Relaxed point defects in MgTeMoO6 (P21212)

Each is one defect in a periodic cell, named by the atoms that it adds and removes. Nearby atoms may have rearranged, and its site needn't be the most stable one. Unless it was free, the lattice is the bulk crystal's, which may come from another functional.

One Te vacancy (Mg8Mo8O48Te7, net moment 2 μB), relaxed in r2SCAN+rVV10:
71
Lattice="0 5.2547 -8.8159 0 5.2547 8.8159 10.0391 -15.7642 0" pbc="T T T"
O 1.177 3.35 -7.846
O 3.623 -0.972 -7.051
O 6.174 -4.293 -6.986
Te 4.995 -2.659 -6.657
Mo 7.528 -5.214 -6.031
Mo 2.428 -0.034 -5.992
O 6.772 -6.422 -5.052
O 3.23 1.133 -5.023
O 1.696 4.08 -5.006
O 8.328 -9.356 -4.938
O 5.762 -3.782 -3.832
O 4.242 -1.515 -3.848
O 9.292 -12.001 -3.651
O 9.249 -6.746 -3.721
O 0.747 1.492 -3.651
O 0.79 6.746 -3.721
Mo 4.988 -2.653 -2.817
Mo 0 7.882 -2.733
Mo 0 2.627 -2.617
Te 7.506 -10.459 -2.227
Te 2.533 -0.051 -2.227
Te 7.557 -5.245 -2.148
Te 2.483 5.245 -2.148
O 6.392 -6.943 -1.878
O 3.647 -3.566 -1.878
O 6.315 -1.692 -1.939
O 3.725 1.692 -1.939
O 8.741 -8.815 -1.758
O 1.298 3.517 -1.621
O 8.576 -11.384 -0.959
O 6.368 -4.329 -0.979
O 3.661 -0.931 -0.985
O 1.463 0.875 -0.959
O 8.636 -6.125 -0.865
O 1.403 6.125 -0.865
Mg 7.353 -2.528 -0.414
Mg 2.686 2.528 -0.414
Mg 7.472 -7.834 -0.267
Mg 2.567 -2.675 -0.267
Mg 9.782 -10.254 0.24
Mg 0.257 -0.256 0.24
Mg 5.02 -5.255 0.306
Mg 5.02 0 0.28
O 6.07 -6.949 0.925
O 3.969 -3.561 0.925
O 6.102 -1.708 0.871
O 3.937 1.708 0.871
O 9.544 -13.482 0.982
O 8.862 -8.605 0.97
O 0.495 2.973 0.982
O 8.699 -11.223 1.719
O 1.341 0.714 1.719
O 6.416 -4.282 1.765
O 3.865 -0.962 1.83
O 8.987 -6.037 1.87
O 1.052 6.037 1.87
Te 5.044 -2.595 2.159
Te 0 7.882 2.258
Mo 7.611 -5.221 2.823
Mo 2.511 -0.041 2.785
O 8.343 -9.334 3.81
O 6.809 -6.388 3.793
O 3.267 1.167 3.764
O 1.711 4.101 3.878
O 5.797 -3.739 4.968
O 4.277 -1.473 4.984
Mo 5.051 -2.602 5.999
O 1.298 3.56 7.058
O 8.741 -8.772 7.195
O 6.379 -4.324 7.831
O 3.671 -0.926 7.837
